Relaxed point defects in Bi12GeO20 (I23)

Each is one defect in a periodic cell, named by the atoms that it adds and removes. Nearby atoms may have rearranged, and its site needn't be the most stable one. Unless it was free, the lattice is the bulk crystal's, which may come from another functional.

One interstitial Al atom (AlBi24Ge2O40, charge +1), loosely relaxed in r2SCAN:
67
Lattice="0 0 -10.191 0 10.191 0 10.191 0 0" pbc="T T T"
O 6.484 7.67 -10.116
O 3.785 2.532 -10.049
Bi 8.437 3.237 -10.043
Bi 1.844 6.928 -10.046
O 1.092 0.999 -9.176
O 9.176 9.167 -9.154
O 2.598 5.216 -8.852
O 7.632 4.92 -8.849
Bi 6.983 0.24 -8.422
Bi 5.27 6.864 -8.44
Bi 3.342 10.002 -8.406
Bi 4.929 3.318 -8.33
O 8.349 1.938 -8.238
O 2.101 8.169 -8.219
O 0.108 3.818 -7.661
O 5.255 1.377 -7.61
O 10.073 6.437 -7.609
O 5.025 8.788 -7.628
O 3.076 3.107 -7.098
O 7.086 6.969 -7.101
Bi 0.084 1.755 -7.022
Bi 0.248 8.457 -6.983
Bi 1.827 4.999 -6.91
Bi 8.435 5.167 -6.937
O 2.524 0.116 -6.482
O 7.479 9.996 -6.433
O 6.144 4.025 -6.091
O 4.116 6.145 -6.143
Bi 6.58 8.131 -5.377
Bi 3.241 1.848 -5.283
O 8.692 1.932 -5.253
O 1.291 7.606 -5.201
Al 8.709 0 -5.098
Ge 5.102 5.096 -5.098
O 1.293 2.594 -4.999
Bi 3.242 8.342 -4.913
O 8.69 8.276 -4.939
Bi 6.578 2.055 -4.82
O 6.166 6.163 -4.12
O 4.13 4.049 -4.038
O 7.488 0.212 -3.753
O 2.539 10.075 -3.711
Bi 8.438 5.02 -3.26
Bi 1.838 5.189 -3.283
Bi 0.249 1.739 -3.215
Bi 0.086 8.436 -3.169
O 7.075 3.231 -3.102
O 3.083 7.074 -3.102
O 5.033 1.4 -2.566
O 10.066 3.745 -2.566
O 5.253 8.82 -2.582
O 0.115 6.372 -2.548
O 2.111 2.04 -1.993
O 8.352 8.252 -1.957
Bi 4.939 6.877 -1.866
Bi 3.345 0.203 -1.789
Bi 5.267 3.328 -1.759
Bi 6.992 9.957 -1.769
O 2.597 4.971 -1.338
O 7.636 5.266 -1.348
O 9.178 1.008 -1.051
O 1.09 9.178 -1.029
Bi 8.444 6.955 -0.155
O 6.479 2.513 -0.086
Bi 1.838 3.26 -0.148
O 3.795 7.643 -0.142
Ge 0.019 10.184 -0.005

One interstitial Al atom (AlBi24Ge2O40, charge +2, atomic moments summing to 0.5 μB), loosely relaxed in r2SCAN:
67
Lattice="0 0 -10.191 0 10.191 0 10.191 0 0" pbc="T T T"
O 3.791 2.539 -10.078
Bi 8.435 3.241 -10.078
O 6.484 7.679 -10.106
Bi 1.846 6.915 -10.045
O 1.085 1.024 -9.186
O 9.183 9.174 -9.143
O 7.667 4.93 -8.864
O 2.617 5.209 -8.851
Bi 5.263 6.849 -8.454
Bi 6.974 0.255 -8.445
Bi 3.346 9.977 -8.395
Bi 4.917 3.3 -8.331
O 8.336 1.957 -8.245
O 2.081 8.144 -8.197
O 0.142 3.803 -7.676
O 5.227 1.351 -7.626
O 10.081 6.427 -7.601
O 5.027 8.762 -7.609
Bi 0.066 1.776 -7.082
O 3.063 3.086 -7.113
O 7.106 6.946 -7.104
Bi 0.243 8.42 -6.992
Bi 1.864 4.99 -6.903
Bi 8.428 5.141 -6.941
O 2.523 0.1 -6.478
O 7.456 9.974 -6.464
O 6.169 4.021 -6.084
O 4.129 6.136 -6.146
Bi 6.564 8.118 -5.415
Bi 3.228 1.835 -5.282
O 8.708 1.854 -5.271
O 1.285 7.612 -5.191
Al 8.608 0.002 -5.1
Ge 5.119 5.094 -5.098
O 1.288 2.588 -5.003
O 8.708 8.345 -4.929
Bi 3.228 8.355 -4.917
Bi 6.562 2.068 -4.778
O 6.183 6.165 -4.122
O 4.143 4.051 -4.038
O 7.474 0.23 -3.721
O 2.534 10.092 -3.72
Bi 8.431 5.05 -3.253
Bi 1.871 5.2 -3.291
Bi 0.244 1.775 -3.205
O 7.103 3.251 -3.096
O 3.075 7.096 -3.091
Bi 0.067 8.418 -3.113
O 5.032 1.431 -2.589
O 10.081 3.761 -2.582
O 5.232 8.844 -2.569
O 0.152 6.392 -2.526
O 2.086 2.056 -2.009
O 8.337 8.227 -1.951
Bi 4.926 6.896 -1.865
Bi 3.353 0.223 -1.803
Bi 5.264 3.345 -1.745
Bi 6.986 9.937 -1.744
O 2.618 4.981 -1.342
O 7.669 5.257 -1.33
O 9.181 0.999 -1.06
O 1.089 9.158 -1.016
Bi 1.844 3.277 -0.153
O 6.479 2.51 -0.088
Bi 8.44 6.949 -0.113
O 3.797 7.646 -0.118
Ge 0.022 10.185 -0.004

One interstitial Mg atom (Bi24Ge2MgO40, charge +2), loosely relaxed in r2SCAN:
67
Lattice="0 0 -10.191 0 10.191 0 10.191 0 0" pbc="T T T"
O 3.771 2.541 -10.081
Bi 8.413 3.249 -10.08
O 6.457 7.653 -10.094
Bi 1.833 6.9 -10.038
O 1.049 1.044 -9.189
O 9.18 9.166 -9.133
O 7.654 4.946 -8.855
O 2.632 5.208 -8.845
Bi 6.93 0.197 -8.441
Bi 4.927 3.297 -8.367
Bi 5.246 6.862 -8.409
Bi 3.325 10.01 -8.394
O 8.292 1.96 -8.252
O 2.067 8.148 -8.197
O 5.199 1.345 -7.657
O 0.163 3.806 -7.711
O 10.079 6.447 -7.663
O 5.012 8.802 -7.641
Bi 0 1.826 -7.131
O 3.083 3.091 -7.103
O 7.094 6.986 -7.082
Bi 0.252 8.383 -7.01
Bi 1.909 4.968 -6.891
Bi 8.395 5.196 -6.933
O 2.525 0.109 -6.467
O 7.432 9.999 -6.475
O 6.202 4.042 -6.093
O 4.119 6.115 -6.144
Bi 3.261 1.833 -5.272
O 8.801 2.002 -5.258
Bi 6.67 8.181 -5.333
O 1.329 7.597 -5.226
Ge 5.14 5.095 -5.098
Mg 8.755 10.189 -5.099
O 1.334 2.597 -4.97
Bi 6.673 2.004 -4.86
O 8.798 8.185 -4.942
Bi 3.259 8.357 -4.927
O 6.206 6.145 -4.107
O 4.123 4.076 -4.048
O 7.444 0.197 -3.711
O 2.527 10.083 -3.732
Bi 8.399 4.997 -3.263
Bi 1.909 5.222 -3.305
Bi 0.252 1.808 -3.189
O 7.094 3.209 -3.117
O 3.088 7.097 -3.097
Bi 10.19 8.369 -3.064
O 5.011 1.393 -2.563
O 10.083 3.744 -2.532
O 0.164 6.389 -2.486
O 5.207 8.847 -2.538
O 2.067 2.045 -2.001
O 8.293 8.228 -1.941
Bi 3.327 0.186 -1.805
Bi 5.248 3.331 -1.789
Bi 4.931 6.896 -1.829
Bi 6.937 9.992 -1.747
O 2.631 4.984 -1.349
O 7.659 5.244 -1.34
O 9.181 1.019 -1.066
O 1.051 9.142 -1.01
Bi 1.832 3.292 -0.159
O 6.456 2.535 -0.103
Bi 8.415 6.941 -0.112
O 3.774 7.65 -0.114
Ge 10.188 10.189 -0.003

One interstitial Mg atom (Bi24Ge2MgO40), loosely relaxed in r2SCAN:
67
Lattice="0 0 -10.191 0 10.191 0 10.191 0 0" pbc="T T T"
O 6.475 7.662 -10.102
O 3.776 2.529 -10.049
Bi 8.432 3.242 -10.021
Bi 1.833 6.925 -10.046
O 1.073 0.996 -9.166
O 9.179 9.147 -9.158
O 7.592 4.909 -8.834
O 2.615 5.227 -8.848
Bi 6.96 0.213 -8.423
Bi 5.262 6.864 -8.416
Bi 3.329 10.027 -8.407
Bi 4.937 3.333 -8.34
O 8.347 1.913 -8.244
O 2.073 8.202 -8.241
O 0.1 3.832 -7.715
O 10.072 6.435 -7.654
O 5.258 1.39 -7.622
O 4.993 8.797 -7.64
O 3.082 3.115 -7.099
O 7.076 6.988 -7.096
Bi 0.078 1.778 -7.013
Bi 0.243 8.447 -6.984
Bi 1.816 4.996 -6.915
Bi 8.429 5.193 -6.93
O 2.527 0.125 -6.477
O 7.446 9.999 -6.454
O 6.121 4.037 -6.121
O 4.092 6.141 -6.137
Bi 3.273 1.854 -5.283
Bi 6.669 8.173 -5.338
O 8.765 2.13 -5.236
O 1.33 7.595 -5.221
Ge 5.095 5.093 -5.102
Mg 8.831 10.19 -5.1
O 1.333 2.611 -4.977
O 8.756 8.068 -4.957
Bi 6.676 2.014 -4.866
Bi 3.272 8.339 -4.911
O 6.153 6.142 -4.105
O 4.11 4.046 -4.048
O 7.453 0.203 -3.733
O 2.554 10.069 -3.713
Bi 8.43 4.997 -3.264
Bi 1.83 5.196 -3.278
Bi 0.243 1.755 -3.219
Bi 0.064 8.415 -3.174
O 7.07 3.212 -3.11
O 3.095 7.062 -3.103
O 5.01 1.395 -2.551
O 5.239 8.82 -2.562
O 10.061 3.749 -2.516
O 0.118 6.363 -2.491
O 2.082 2.014 -1.975
O 8.336 8.269 -1.954
Bi 4.951 6.872 -1.855
Bi 3.336 0.186 -1.783
Bi 5.27 3.332 -1.78
Bi 6.966 9.994 -1.765
O 7.585 5.27 -1.36
O 2.614 4.958 -1.342
O 9.172 1.015 -1.048
O 1.069 9.18 -1.044
Bi 8.433 6.945 -0.172
O 6.476 2.519 -0.099
Bi 1.832 3.262 -0.147
O 3.784 7.636 -0.143
Ge 0.006 10.182 -0.005

One interstitial Mg atom (Bi24Ge2MgO40, charge +1, atomic moments summing to 0.6 μB), loosely relaxed in r2SCAN:
67
Lattice="0 0 -10.191 0 10.191 0 10.191 0 0" pbc="T T T"
O 3.773 2.537 -10.073
Bi 8.418 3.243 -10.061
O 6.465 7.655 -10.091
Bi 1.834 6.914 -10.033
O 1.058 1.026 -9.182
O 9.174 9.164 -9.142
O 7.641 4.933 -8.85
O 2.619 5.213 -8.846
Bi 6.952 0.2 -8.433
Bi 4.927 3.306 -8.355
Bi 5.252 6.855 -8.406
Bi 3.329 10.004 -8.401
O 8.315 1.94 -8.251
O 2.072 8.162 -8.203
O 0.134 3.815 -7.702
O 5.221 1.357 -7.648
O 10.079 6.433 -7.643
O 5.005 8.792 -7.636
Bi 0.03 1.798 -7.073
O 3.078 3.095 -7.108
O 7.085 6.98 -7.089
Bi 0.244 8.412 -6.978
Bi 1.865 4.975 -6.899
Bi 8.413 5.186 -6.93
O 2.54 0.109 -6.472
O 7.448 9.994 -6.467
O 6.162 4.038 -6.108
O 4.109 6.124 -6.143
Bi 3.261 1.841 -5.278
O 8.769 2.073 -5.252
Bi 6.67 8.176 -5.339
O 1.328 7.586 -5.211
Mg 8.812 0 -5.099
Ge 5.121 5.093 -5.1
O 1.331 2.612 -4.985
Bi 6.671 2.01 -4.856
O 8.766 8.121 -4.943
Bi 3.26 8.35 -4.919
O 6.176 6.146 -4.102
O 4.119 4.061 -4.048
O 7.459 0.205 -3.719
O 2.55 10.083 -3.725
Bi 8.414 5.006 -3.266
Bi 1.87 5.216 -3.295
Bi 0.243 1.783 -3.222
O 7.082 3.218 -3.113
O 3.088 7.088 -3.094
Bi 0.025 8.396 -3.119
O 5.011 1.401 -2.561
O 10.076 3.754 -2.541
O 0.142 6.379 -2.497
O 5.22 8.84 -2.544
O 2.076 2.039 -2.002
O 8.313 8.247 -1.944
Bi 3.333 0.198 -1.796
Bi 5.254 3.339 -1.793
Bi 4.936 6.89 -1.841
Bi 6.96 9.995 -1.755
O 2.619 4.977 -1.347
O 7.639 5.256 -1.345
O 9.171 1.013 -1.059
O 1.059 9.157 -1.02
Bi 1.832 3.276 -0.163
O 6.461 2.533 -0.106
Bi 8.422 6.948 -0.131
O 3.778 7.645 -0.122
Ge 10.19 10.186 -0.004

One interstitial B atom (BBi24Ge2O40, charge +3), loosely relaxed in r2SCAN:
67
Lattice="0 0 -10.191 0 10.191 0 10.191 0 0" pbc="T T T"
O 3.79 2.539 -10.05
Bi 1.847 6.953 -10.076
O 6.507 7.788 -10.086
Bi 8.42 3.302 -10.034
O 1.047 1.085 -9.179
O 9.21 9.201 -9.157
O 7.67 4.999 -8.854
O 2.608 5.209 -8.878
Bi 6.981 0.271 -8.351
Bi 5.306 6.924 -8.427
Bi 3.311 9.974 -8.423
Bi 4.901 3.301 -8.277
O 8.283 2.005 -8.213
O 2.04 8.171 -8.228
O 0.138 3.762 -7.724
O 10.113 6.438 -7.726
O 5.015 8.834 -7.607
O 5.262 1.367 -7.526
Bi 10.187 1.759 -7.137
O 3.03 3.05 -7.124
O 7.113 7.01 -7.101
Bi 0.224 8.374 -6.978
Bi 1.844 4.958 -6.94
Bi 8.448 5.233 -6.925
O 2.426 0.064 -6.52
O 7.835 9.971 -6.355
O 6.257 4.081 -6.052
O 4.086 6.104 -6.125
Bi 3.081 1.727 -5.307
O 8.582 1.825 -5.271
B 8.09 0.568 -5.202
O 1.363 7.568 -5.221
Bi 6.833 8.1 -5.236
Ge 5.158 5.158 -5.105
O 1.193 2.555 -5.015
O 8.836 7.507 -4.952
Bi 3.309 8.304 -4.943
Bi 6.143 2.33 -4.613
O 4.433 3.867 -4.094
O 6.186 6.184 -4.074
O 7.703 10.183 -3.987
O 2.519 10.041 -3.76
Bi 1.864 5.22 -3.286
Bi 10.103 8.347 -3.345
Bi 8.432 5.025 -3.226
Bi 0.177 1.782 -3.143
O 3.182 7.044 -3.137
O 7.135 3.211 -2.985
O 5.046 1.47 -2.572
O 5.3 8.858 -2.616
O 10.13 3.773 -2.537
O 0.219 6.43 -2.539
O 2.03 2 -1.994
O 8.273 8.185 -2.032
Bi 7.039 9.966 -1.862
Bi 3.269 0.171 -1.821
Bi 4.981 6.926 -1.833
Bi 5.245 3.343 -1.582
O 2.664 4.955 -1.372
O 7.689 5.27 -1.297
O 9.192 1.014 -1.077
O 1.145 9.21 -1.033
Bi 1.836 3.303 -0.148
Bi 8.447 6.996 -0.109
O 3.792 7.716 -0.145
Ge 0.05 0.011 -0.027
O 6.475 2.482 0

One interstitial B atom (BBi24Ge2O40, charge +1), loosely relaxed in r2SCAN:
67
Lattice="0 0 -10.191 0 10.191 0 10.191 0 0" pbc="T T T"
O 3.747 2.503 -10.053
O 6.458 7.709 -10.11
Bi 8.402 3.241 -10.024
Bi 1.796 6.939 -10.047
O 1.067 1.036 -9.189
O 9.152 9.199 -9.142
O 7.672 4.979 -8.868
O 2.605 5.224 -8.85
Bi 4.921 3.303 -8.377
Bi 5.249 6.909 -8.401
Bi 3.259 10.028 -8.405
Bi 6.991 0.195 -8.33
O 8.206 1.998 -8.159
O 2.013 8.216 -8.227
O 0.14 3.788 -7.677
O 10.125 6.456 -7.695
O 5.277 1.383 -7.584
O 4.981 8.833 -7.62
O 3.122 3.112 -7.082
O 7.067 7.019 -7.097
Bi 0.192 8.428 -6.956
Bi 10.08 1.831 -6.857
Bi 1.858 4.966 -6.913
Bi 8.487 5.219 -6.943
O 2.509 0.119 -6.46
O 7.97 10.016 -6.293
O 4.091 6.15 -6.158
O 6.124 4.06 -6.094
Bi 3.275 1.82 -5.275
O 8.774 2.761 -5.28
O 1.341 7.609 -5.213
Bi 6.77 7.986 -5.218
B 8.629 0.003 -5.071
Ge 5.044 5.098 -5.103
Bi 6.756 2.21 -4.985
O 1.338 2.578 -4.989
O 8.782 7.426 -4.919
Bi 3.278 8.367 -4.917
O 6.13 6.139 -4.123
O 4.097 4.046 -4.045
O 7.887 0.182 -3.901
O 2.512 10.069 -3.734
Bi 8.486 4.972 -3.266
Bi 1.855 5.22 -3.279
Bi 10.092 8.363 -3.34
Bi 0.195 1.758 -3.241
O 7.054 3.182 -3.111
O 3.116 7.078 -3.109
O 4.989 1.346 -2.572
O 5.271 8.809 -2.604
O 10.116 3.73 -2.507
O 0.134 6.397 -2.523
O 2.024 1.984 -1.982
O 8.209 8.195 -2.049
Bi 3.259 0.163 -1.79
Bi 5.242 3.275 -1.799
Bi 4.923 6.888 -1.815
Bi 6.988 9.989 -1.845
O 2.601 4.962 -1.342
O 7.669 5.214 -1.34
O 9.157 0.989 -1.067
O 1.059 9.144 -1.024
Bi 8.408 6.951 -0.187
O 6.456 2.48 -0.103
Bi 1.795 3.243 -0.149
O 3.75 7.677 -0.139
Ge 0.019 10.186 -0.007

One interstitial B atom (BBi24Ge2O40, charge -1), loosely relaxed in r2SCAN:
67
Lattice="0 0 -10.191 0 10.191 0 10.191 0 0" pbc="T T T"
Ge 0.064 0 -10.18
O 3.749 2.53 -10.131
Bi 8.408 3.224 -10.027
Bi 1.796 6.934 -10.035
O 6.476 7.607 -9.972
O 1.087 1.049 -9.157
O 9.232 9.154 -9.14
O 7.614 4.875 -8.807
O 2.57 5.209 -8.849
Bi 6.957 10.117 -8.594
Bi 4.963 3.205 -8.438
Bi 3.321 9.97 -8.422
O 8.209 1.839 -8.333
Bi 5.227 6.781 -8.337
O 2.01 8.17 -8.209
O 5.22 1.25 -7.76
O 0.113 3.753 -7.759
O 10.092 6.432 -7.625
O 4.924 8.717 -7.607
O 3.122 3.075 -7.144
Bi 10.017 1.779 -6.98
O 7.022 6.968 -7.001
Bi 1.834 4.897 -6.913
Bi 8.441 5.158 -6.898
Bi 0.221 8.419 -6.937
O 2.554 0.074 -6.469
O 4 6.123 -6.153
O 6.068 4.062 -6.121
O 8.179 9.74 -6.13
O 8.711 2.832 -5.509
Bi 3.27 1.813 -5.314
O 1.334 7.59 -5.152
Bi 6.808 8.095 -5.206
O 1.334 2.583 -5.052
Ge 5.021 5.103 -5.115
Bi 6.799 2.102 -5.006
B 8.865 10.158 -5
Bi 3.27 8.361 -4.88
O 8.7 7.341 -4.669
O 4.026 4.065 -4.073
O 6.04 6.177 -4.113
O 8.12 0.535 -3.98
O 2.52 10.091 -3.729
Bi 0.227 1.76 -3.268
Bi 8.466 5.043 -3.317
Bi 1.814 5.277 -3.27
Bi 10.077 8.432 -3.264
O 6.999 3.243 -3.219
O 3.105 7.113 -3.042
O 4.908 1.466 -2.637
O 10.095 3.748 -2.572
O 0.089 6.391 -2.451
O 5.24 8.925 -2.449
O 2.015 2.009 -1.981
Bi 5.21 3.403 -1.906
O 8.25 8.394 -1.862
Bi 3.323 0.212 -1.785
Bi 4.967 6.972 -1.78
Bi 6.976 0.058 -1.583
O 7.607 5.339 -1.422
O 2.575 4.969 -1.344
O 9.216 1.029 -1.023
O 1.129 9.17 -0.989
O 6.456 2.583 -0.252
Bi 1.788 3.249 -0.164
Bi 8.435 6.976 -0.206
O 3.768 7.63 -0.056

One interstitial B atom (BBi24Ge2O40, atomic moments summing to 0.6 μB), loosely relaxed in r2SCAN:
67
Lattice="0 0 -10.191 0 10.191 0 10.191 0 0" pbc="T T T"
O 3.751 2.542 -10.144
Bi 8.407 3.23 -10.045
Bi 1.797 6.908 -10.039
O 6.458 7.597 -9.97
O 1.061 1.04 -9.177
O 9.217 9.134 -9.146
O 2.573 5.185 -8.857
O 7.619 4.878 -8.808
Bi 6.947 10.107 -8.591
Bi 4.96 3.184 -8.447
Bi 3.326 9.963 -8.422
O 8.215 1.843 -8.35
Bi 5.204 6.766 -8.337
O 2.019 8.143 -8.209
O 5.21 1.233 -7.765
O 0.103 3.747 -7.765
O 10.093 6.41 -7.652
O 4.909 8.703 -7.605
O 3.109 3.05 -7.161
Bi 10.02 1.771 -7.049
O 7.03 6.953 -7.017
Bi 1.854 4.868 -6.914
Bi 8.45 5.148 -6.908
Bi 0.248 8.373 -6.948
O 2.554 0.065 -6.465
O 4.014 6.082 -6.179
O 8.264 9.878 -6.208
O 6.088 4.011 -6.065
O 8.737 2.737 -5.465
Bi 3.273 1.804 -5.313
O 1.345 7.592 -5.151
Bi 6.796 8.078 -5.229
Ge 5.034 5.104 -5.113
B 8.778 0.007 -5.025
Bi 6.794 2.124 -4.991
O 1.36 2.602 -5.036
Bi 3.263 8.378 -4.887
O 8.718 7.446 -4.711
O 6.068 6.223 -4.164
O 4.036 4.11 -4.038
O 8.128 0.379 -3.926
O 2.547 10.116 -3.738
Bi 0.252 1.815 -3.27
Bi 8.458 5.043 -3.306
Bi 1.857 5.313 -3.288
O 7.016 3.249 -3.2
Bi 10.034 8.418 -3.158
O 3.105 7.137 -3.032
O 4.903 1.484 -2.621
O 10.099 3.78 -2.563
O 0.101 6.435 -2.449
O 5.22 8.953 -2.424
O 2.016 2.041 -2
Bi 5.203 3.418 -1.887
Bi 3.33 0.226 -1.787
Bi 4.969 6.999 -1.763
O 8.231 8.364 -1.83
Bi 6.962 0.07 -1.551
O 7.621 5.317 -1.41
O 2.57 4.992 -1.344
O 9.195 1.031 -1.03
O 1.07 9.144 -1.021
O 6.45 2.582 -0.242
Bi 1.789 3.269 -0.166
Bi 8.417 6.95 -0.157
O 3.766 7.623 -0.049
Ge 0.033 10.181 0

One interstitial B atom (BBi24Ge2O40, charge +2, atomic moments summing to 0.7 μB), loosely relaxed in r2SCAN:
67
Lattice="0 0 -10.191 0 10.191 0 10.191 0 0" pbc="T T T"
O 3.765 2.558 -10.129
Bi 1.849 6.924 -10.061
Bi 8.393 3.316 -10.05
O 6.5 7.698 -9.97
O 1.06 1.084 -9.211
O 9.233 9.205 -9.15
O 2.582 5.177 -8.881
O 7.635 4.954 -8.807
Bi 6.996 0.08 -8.48
O 8.267 1.902 -8.351
Bi 4.909 3.215 -8.365
Bi 5.299 6.823 -8.352
Bi 3.355 9.91 -8.429
O 2.04 8.121 -8.201
O 0.106 3.723 -7.766
O 5.232 1.268 -7.671
O 10.101 6.411 -7.685
O 4.996 8.753 -7.573
Bi 10.137 1.705 -7.223
O 3.019 2.997 -7.184
O 7.097 6.966 -7.021
Bi 1.836 4.874 -6.943
Bi 8.445 5.199 -6.896
Bi 0.27 8.342 -6.933
O 2.444 0.02 -6.526
O 8.043 9.896 -6.373
O 4.044 6.059 -6.104
O 6.27 4.072 -6.029
Bi 3.096 1.709 -5.345
O 8.539 1.861 -5.346
B 8.212 0.528 -5.239
O 1.382 7.547 -5.172
Bi 6.879 8.164 -5.2
O 1.208 2.55 -5.062
Ge 5.157 5.152 -5.093
Bi 3.318 8.312 -4.909
O 8.802 7.413 -4.807
Bi 6.21 2.298 -4.647
O 4.428 3.848 -4.11
O 6.142 6.223 -4.067
O 7.936 10.141 -4.016
O 2.542 10.072 -3.772
Bi 1.833 5.334 -3.287
Bi 0.176 1.828 -3.198
Bi 8.424 5.091 -3.249
Bi 10.015 8.433 -3.25
O 3.178 7.11 -3.062
O 7.107 3.252 -3.012
O 4.995 1.53 -2.581
O 10.125 3.816 -2.584
O 0.172 6.48 -2.486
O 5.293 8.961 -2.509
O 2.011 2.029 -2.03
O 8.262 8.332 -1.88
Bi 3.297 0.22 -1.829
Bi 5.026 7.019 -1.773
Bi 7.016 0.008 -1.705
Bi 5.19 3.444 -1.674
O 2.619 4.983 -1.375
O 7.664 5.351 -1.326
O 9.213 1.052 -1.083
O 1.117 9.198 -1.057
Bi 1.799 3.302 -0.183
O 6.433 2.588 -0.094
Bi 8.459 7.023 -0.093
O 3.801 7.69 -0.063
Ge 0.049 0.014 -0.047
